Relaxed structures: P4/nmm BaHCl(001) on R-3m SrZrN2(10-14)

5 cells of BaHCl(001) on 4 of SrZrN2(10-14), with [2-10] along [4-40-1]; the film is strained by +2.4% and −2.4% in the plane and +0.1% along its normal. The learned potential PET-MAD placed the film on the substrate, for up to three pairs of terminations. DFT then relaxed up to 6 Å on each side of the interface, with the rest of the substrate held and the rest of the film rigid, and the same atoms of each slab alone.

The interface (30 Ba, 30 Cl, 30 H, 80 N, 40 Sr and 40 Zr atoms), relaxed in r2SCAN+rVV10:
250
Lattice="6.7395 7.0762 0 -6.7395 7.0762 0 0 0 57.6" pbc="T T F"
Sr -5.055 6.736 6.547
Sr -1.685 6.736 6.547
Sr 1.685 6.736 6.547
Sr 5.054 6.736 6.547
N -0.007 1.75 6.769
N -3.377 8.827 6.769
N -0.008 8.826 6.769
N 3.362 8.826 6.769
Zr -1.683 3.191 6.978
Zr 1.686 3.191 6.978
N -3.376 4.767 6.987
N -0.006 4.767 6.987
N 3.364 4.767 6.987
Zr -1.683 10.267 6.978
Zr 1.686 10.267 6.978
N -0.006 11.843 6.987
N -1.687 3.311 9.058
N 1.683 3.311 9.058
N -1.687 10.387 9.058
N 1.683 10.387 9.058
Sr 0.001 1.275 9.218
Zr -3.371 4.92 9.18
Zr -0.001 4.92 9.18
Zr 3.369 4.92 9.18
Sr -3.368 8.351 9.218
Sr 0.001 8.351 9.218
Sr 3.371 8.351 9.218
Zr -0.001 11.996 9.18
N -5.056 6.377 9.343
N -1.687 6.377 9.343
N 1.683 6.377 9.343
N 5.053 6.377 9.343
N -3.37 4.934 11.473
N 0 4.934 11.473
N 3.37 4.934 11.473
N 0 12.01 11.473
Sr -1.685 2.919 11.634
Sr 1.685 2.919 11.634
Zr -5.055 6.457 11.634
Zr -1.685 6.457 11.634
Zr 1.685 6.458 11.634
Zr 5.055 6.457 11.634
Sr -1.685 9.995 11.634
Sr 1.685 9.995 11.634
N 0 0.905 11.796
N -3.37 7.981 11.796
N 0 7.981 11.796
N 3.37 7.981 11.796
N -5.055 6.538 13.911
N -1.685 6.538 13.911
N 1.685 6.538 13.911
N 5.055 6.538 13.911
Zr 0 0.986 14.072
Sr -3.37 4.524 14.072
Sr 0 4.524 14.072
Sr 3.37 4.524 14.072
Zr -3.37 8.062 14.072
Zr 0 8.062 14.072
Zr 3.37 8.062 14.072
Sr 0 11.6 14.072
N -1.685 2.51 14.233
N 1.685 2.51 14.233
N -1.685 9.586 14.233
N 1.685 9.586 14.233
N 0 1.067 16.348
N -3.37 8.143 16.348
N 0 8.143 16.348
N 3.37 8.143 16.348
Zr -1.685 2.591 16.509
Zr 1.685 2.591 16.509
Sr -5.055 6.129 16.509
Sr -1.685 6.129 16.509
Sr 1.685 6.129 16.509
Sr 5.055 6.129 16.509
Zr -1.685 9.667 16.509
Zr 1.685 9.667 16.509
N -3.37 4.115 16.671
N 0 4.115 16.671
N 3.37 4.115 16.671
N 0 11.191 16.671
N -1.685 2.671 18.785
N 1.685 2.671 18.785
N -1.685 9.748 18.785
N 1.685 9.748 18.785
Sr 0 0.657 18.947
Zr -3.37 4.195 18.947
Zr 0 4.195 18.947
Zr 3.37 4.195 18.947
Sr -3.37 7.734 18.947
Sr 0 7.734 18.947
Sr 3.37 7.734 18.947
Zr 0 11.272 18.947
N -5.055 5.719 19.108
N -1.685 5.719 19.108
N 1.685 5.719 19.108
N 5.055 5.719 19.108
N -3.37 4.276 21.223
N 0 4.276 21.223
N 3.37 4.276 21.223
N 0 11.352 21.223
Sr -1.685 2.262 21.384
Sr 1.685 2.262 21.384
Zr -5.055 5.8 21.384
Zr -1.685 5.8 21.384
Zr 1.685 5.8 21.384
Zr 5.055 5.8 21.384
Sr -1.685 9.338 21.384
Sr 1.685 9.338 21.384
N 0 0.248 21.546
N -3.37 7.324 21.546
N 0 7.324 21.546
N 3.37 7.324 21.546
N -5.055 5.881 23.66
N -1.685 5.881 23.66
N 1.685 5.881 23.66
N 5.055 5.881 23.66
Zr 0 0.329 23.822
Sr -3.37 3.867 23.822
Sr 0 3.867 23.822
Sr 3.37 3.867 23.822
Zr -3.37 7.405 23.822
Zr 0 7.405 23.822
Zr 3.37 7.405 23.822
Sr 0 10.943 23.822
N -1.685 1.853 23.983
N 1.685 1.853 23.983
N -1.685 8.929 23.983
N 1.685 8.929 23.983
N -0.008 0.421 26.118
N -3.354 7.487 26.105
N 0.01 7.488 26.116
N 3.353 7.494 26.124
Sr -5.045 5.531 26.249
Sr 5.049 5.536 26.229
Zr -1.682 8.93 26.246
Zr -1.682 1.885 26.321
Zr 1.667 1.866 26.29
Sr -1.679 5.505 26.296
Sr 1.673 5.508 26.267
Zr 1.701 8.948 26.268
N -3.381 10.55 26.375
N 0.009 10.564 26.365
N 3.377 10.558 26.443
N -0.013 3.465 26.455
Zr 3.391 3.559 28.433
N -1.646 9.108 28.418
Zr -0.02 10.677 28.418
N -1.72 1.99 28.511
N 1.717 1.973 28.454
Zr -3.413 3.59 28.534
N 1.677 9.134 28.475
Zr 0.017 3.577 28.565
N -1.716 12.072 28.649
N 1.706 4.969 28.749
N 1.673 12.127 28.696
N -1.628 5.032 28.816
Sr -0.021 0.045 28.946
Sr 3.348 7.102 28.924
Sr -3.34 7.161 28.914
Sr 0.025 7.177 28.92
Cl 0.271 2.71 31.618
Cl 1.655 7.158 31.604
Cl -2.443 8.292 31.655
Cl -3.74 4.157 31.789
Cl -1.025 12.991 31.758
Ba 2.957 4.253 32.433
Ba -1.069 5.532 32.522
Ba 0.288 9.927 32.561
Ba -5.087 7.046 32.827
Ba 4.347 8.55 32.752
H 0.996 4.926 34.038
H -0.374 7.766 34.044
H -1.765 10.615 34.021
H 3.612 6.336 34.084
H -4.401 9.24 34.1
H -0.372 0.743 34.238
H -1.69 3.546 34.166
H -3.02 6.307 34.173
H 2.245 9.19 34.156
H 0.939 11.977 34.154
Ba 0.322 2.852 35.642
Ba -3.75 4.219 35.633
Ba 1.616 7.052 35.591
Ba -2.377 8.483 35.582
Ba -1.093 12.717 35.602
Cl 2.988 4.234 36.613
Cl -1.056 5.649 36.613
Cl -5.099 7.065 36.613
Cl 4.336 8.48 36.613
Cl 0.292 9.895 36.613
Cl 0.295 2.818 38.814
Cl -3.749 4.233 38.814
Cl 1.643 7.064 38.814
Cl -2.401 8.479 38.814
Cl -1.053 12.725 38.814
Ba 2.99 4.233 39.813
Ba -1.054 5.648 39.813
Ba -5.097 7.064 39.813
Ba 4.338 8.479 39.813
Ba 0.294 9.894 39.813
H -0.378 0.695 41.319
H -1.732 3.528 41.304
H 0.969 4.94 41.319
H -3.074 6.356 41.319
H 3.66 6.358 41.304
H -0.384 7.773 41.304
H -4.428 9.189 41.304
H 2.317 9.186 41.319
H -1.726 10.601 41.319
H 0.964 12.019 41.304
Ba 0.292 2.819 42.81
Ba -3.752 4.234 42.81
Ba 1.64 7.065 42.81
Ba -2.404 8.48 42.81
Ba -1.056 12.726 42.81
Cl 2.988 4.234 43.809
Cl -1.056 5.649 43.809
Cl -5.099 7.065 43.809
Cl 4.336 8.48 43.809
Cl 0.292 9.895 43.809
Cl 0.295 2.818 46.01
Cl -3.749 4.233 46.01
Cl 1.643 7.064 46.01
Cl -2.401 8.479 46.01
Cl -1.053 12.725 46.01
Ba 2.986 4.236 47.005
Ba -1.058 5.651 47.005
Ba -5.101 7.066 47.005
Ba 4.334 8.482 47.005
Ba 0.29 9.897 47.005
H -0.383 0.695 48.502
H -1.734 3.529 48.489
H 0.965 4.941 48.502
H -3.079 6.356 48.502
H 3.658 6.359 48.489
H -0.386 7.774 48.489
H -4.429 9.19 48.489
H 2.313 9.186 48.502
H -1.731 10.602 48.502
H 0.962 12.02 48.489
Ba 0.293 2.824 49.991
Ba -3.751 4.239 49.991
Ba 1.641 7.07 49.991
Ba -2.403 8.485 49.991
Ba -1.055 12.731 49.991
Cl 2.989 4.242 51.032
Cl -1.055 5.657 51.032
Cl -5.098 7.072 51.032
Cl 4.337 8.487 51.032
Cl 0.293 9.903 51.032

The strained slab of P4/nmm BaHCl(001) alone (30 Ba, 30 Cl and 30 H atoms), relaxed in r2SCAN+rVV10:
90
Lattice="6.7395 7.0762 0 -6.7395 7.0762 0 0 0 33.6" pbc="T T F"
Cl 0.301 2.822 7.078
Cl -3.741 4.238 7.08
Cl 1.651 7.067 7.077
Cl -2.395 8.483 7.079
Cl -1.045 12.728 7.082
Ba 2.996 4.236 8.117
Ba -1.046 5.65 8.116
Ba -5.091 7.067 8.119
Ba 4.345 8.482 8.116
Ba 0.302 9.898 8.117
H -0.377 0.694 9.622
H -1.721 3.522 9.609
H 0.971 4.94 9.622
H -3.072 6.355 9.623
H 3.669 6.353 9.609
H -0.372 7.768 9.608
H -4.419 9.184 9.61
H 2.319 9.186 9.62
H -1.726 10.601 9.622
H 0.974 12.013 9.611
Ba 0.302 2.82 11.108
Ba -3.741 4.234 11.108
Ba 1.649 7.065 11.108
Ba -2.394 8.48 11.108
Ba -1.047 12.725 11.107
Cl 2.997 4.231 12.104
Cl -1.047 5.646 12.104
Cl -5.091 7.061 12.104
Cl 4.344 8.476 12.104
Cl 0.301 9.892 12.104
Cl 0.303 2.814 14.306
Cl -3.74 4.23 14.306
Cl 1.651 7.06 14.306
Cl -2.393 8.475 14.306
Cl -1.045 12.721 14.306
Ba 2.998 4.23 15.304
Ba -1.045 5.645 15.304
Ba -5.089 7.06 15.304
Ba 4.346 8.475 15.304
Ba 0.303 9.891 15.304
H -0.37 0.691 16.811
H -1.724 3.524 16.796
H 0.978 4.937 16.811
H -3.066 6.352 16.811
H 3.668 6.355 16.796
H -0.376 7.77 16.796
H -4.419 9.185 16.796
H 2.326 9.183 16.811
H -1.718 10.598 16.811
H 0.972 12.016 16.796
Ba 0.3 2.816 18.302
Ba -3.744 4.231 18.302
Ba 1.648 7.061 18.302
Ba -2.396 8.476 18.302
Ba -1.048 12.722 18.302
Cl 2.997 4.231 19.3
Cl -1.047 5.646 19.3
Cl -5.091 7.061 19.3
Cl 4.344 8.476 19.3
Cl 0.301 9.892 19.3
Cl 0.303 2.814 21.501
Cl -3.74 4.23 21.501
Cl 1.651 7.06 21.501
Cl -2.393 8.475 21.501
Cl -1.045 12.721 21.501
Ba 2.995 4.232 22.496
Ba -1.049 5.648 22.496
Ba -5.093 7.063 22.496
Ba 4.343 8.478 22.496
Ba 0.299 9.893 22.496
H -0.375 0.692 23.993
H -1.725 3.525 23.98
H 0.973 4.937 23.993
H -3.07 6.353 23.993
H 3.666 6.356 23.98
H -0.377 7.771 23.98
H -4.421 9.186 23.98
H 2.321 9.183 23.993
H -1.722 10.598 23.993
H 0.971 12.017 23.98
Ba 0.301 2.821 25.482
Ba -3.743 4.236 25.482
Ba 1.649 7.067 25.482
Ba -2.395 8.482 25.482
Ba -1.047 12.727 25.482
Cl 2.997 4.238 26.523
Cl -1.046 5.654 26.523
Cl -5.09 7.069 26.523
Cl 4.345 8.484 26.523
Cl 0.302 9.899 26.523
